Relaxed structures: Mg2Zn3S4Se

In Mg2Zn3S4Se, every Zn atom was replaced by Cd or Hg. Each began in the structure of Mg2Zn3S4Se, and the atoms and the lattice relaxed within its symmetry.

Mg2Zn3S4Se (I-4m2), relaxed in PBEsol (VASP):
{"group": "I-4m2", "cell": {"a": 3.894, "c": 27.843}, "sites": [["Mg", "4e", 0, 0, 0.1921], ["S", "4f", 0, 0.5, 0.0464], ["S", "4f", 0, 0.5, 0.6396], ["Se", "2c", 0, 0.5, 0.25], ["Zn", "2a", 0, 0, 0], ["Zn", "4e", 0, 0, 0.4071]]}

Mg2Zn3S4Se (I-4m2), relaxed in AM05 (SIESTA):
{"group": "I-4m2", "cell": {"a": 3.934, "c": 28.071}, "sites": [["Mg", "4e", 0, 0, 0.1922], ["S", "4f", 0, 0.5, 0.0464], ["S", "4f", 0, 0.5, 0.6397], ["Se", "2c", 0, 0.5, 0.25], ["Zn", "2a", 0, 0, 0], ["Zn", "4e", 0, 0, 0.407]]}

Mg2Cd3S4Se (I-4m2), relaxed in r2SCAN (VASP):
{"group": "I-4m2", "cell": {"a": 4.139, "c": 29.168}, "sites": [["Cd", "2a", 0, 0, 0], ["Cd", "4e", 0, 0, 0.3983], ["Mg", "4e", 0, 0, 0.1986], ["S", "4f", 0, 0.5, 0.0508], ["S", "4f", 0, 0.5, 0.6528], ["Se", "2c", 0, 0.5, 0.25]]}

Mg2Cd3S4Se (I-4m2), relaxed in AM05 (SIESTA):
{"group": "I-4m2", "cell": {"a": 4.146, "c": 29.176}, "sites": [["Cd", "2a", 0, 0, 0], ["Cd", "4e", 0, 0, 0.3997], ["Mg", "4e", 0, 0, 0.1975], ["S", "4f", 0, 0.5, 0.0501], ["S", "4f", 0, 0.5, 0.6507], ["Se", "2c", 0, 0.5, 0.25]]}

Mg2Hg3S4Se (I-4m2), relaxed in r2SCAN (VASP):
{"group": "I-4m2", "cell": {"a": 4.17, "c": 29.208}, "sites": [["Hg", "2a", 0, 0, 0], ["Hg", "4e", 0, 0, 0.3973], ["Mg", "4e", 0, 0, 0.1991], ["S", "4f", 0, 0.5, 0.0513], ["S", "4f", 0, 0.5, 0.6543], ["Se", "2c", 0, 0.5, 0.25]]}

Mg2Hg3S4Se (I-4m2), relaxed in AM05 (SIESTA):
{"group": "I-4m2", "cell": {"a": 4.186, "c": 29.06}, "sites": [["Hg", "2a", 0, 0, 0], ["Hg", "4e", 0, 0, 0.3983], ["Mg", "4e", 0, 0, 0.198], ["S", "4f", 0, 0.5, 0.0507], ["S", "4f", 0, 0.5, 0.6523], ["Se", "2c", 0, 0.5, 0.25]]}

Mg2Cd3S4Se (I-4m2), held on the lattice of Mg2Zn3S4Se, relaxed in PBEsol (VASP):
{"group": "I-4m2", "cell": {"a": 3.894, "c": 27.843}, "sites": [["Cd", "2a", 0, 0, 0], ["Cd", "4e", 0, 0, 0.398], ["Mg", "4e", 0, 0, 0.1985], ["S", "4f", 0, 0.5, 0.0509], ["S", "4f", 0, 0.5, 0.6531], ["Se", "2c", 0, 0.5, 0.25]]}

Mg2Cd3S4Se (I-4m2), held on the lattice of Mg2Zn3S4Se, relaxed in r2SCAN (VASP):
{"group": "I-4m2", "cell": {"a": 3.912, "c": 27.888}, "sites": [["Cd", "2a", 0, 0, 0], ["Cd", "4e", 0, 0, 0.3974], ["Mg", "4e", 0, 0, 0.1991], ["S", "4f", 0, 0.5, 0.0513], ["S", "4f", 0, 0.5, 0.6541], ["Se", "2c", 0, 0.5, 0.25]]}

Mg2Cd3S4Se (I-4m2), held on the lattice of Mg2Zn3S4Se, relaxed in AM05 (SIESTA):
{"group": "I-4m2", "cell": {"a": 3.934, "c": 28.069}, "sites": [["Cd", "2a", 0, 0, 0], ["Cd", "4e", 0, 0, 0.3988], ["Mg", "4e", 0, 0, 0.198], ["S", "4f", 0, 0.5, 0.0506], ["S", "4f", 0, 0.5, 0.652], ["Se", "2c", 0, 0.5, 0.25]]}
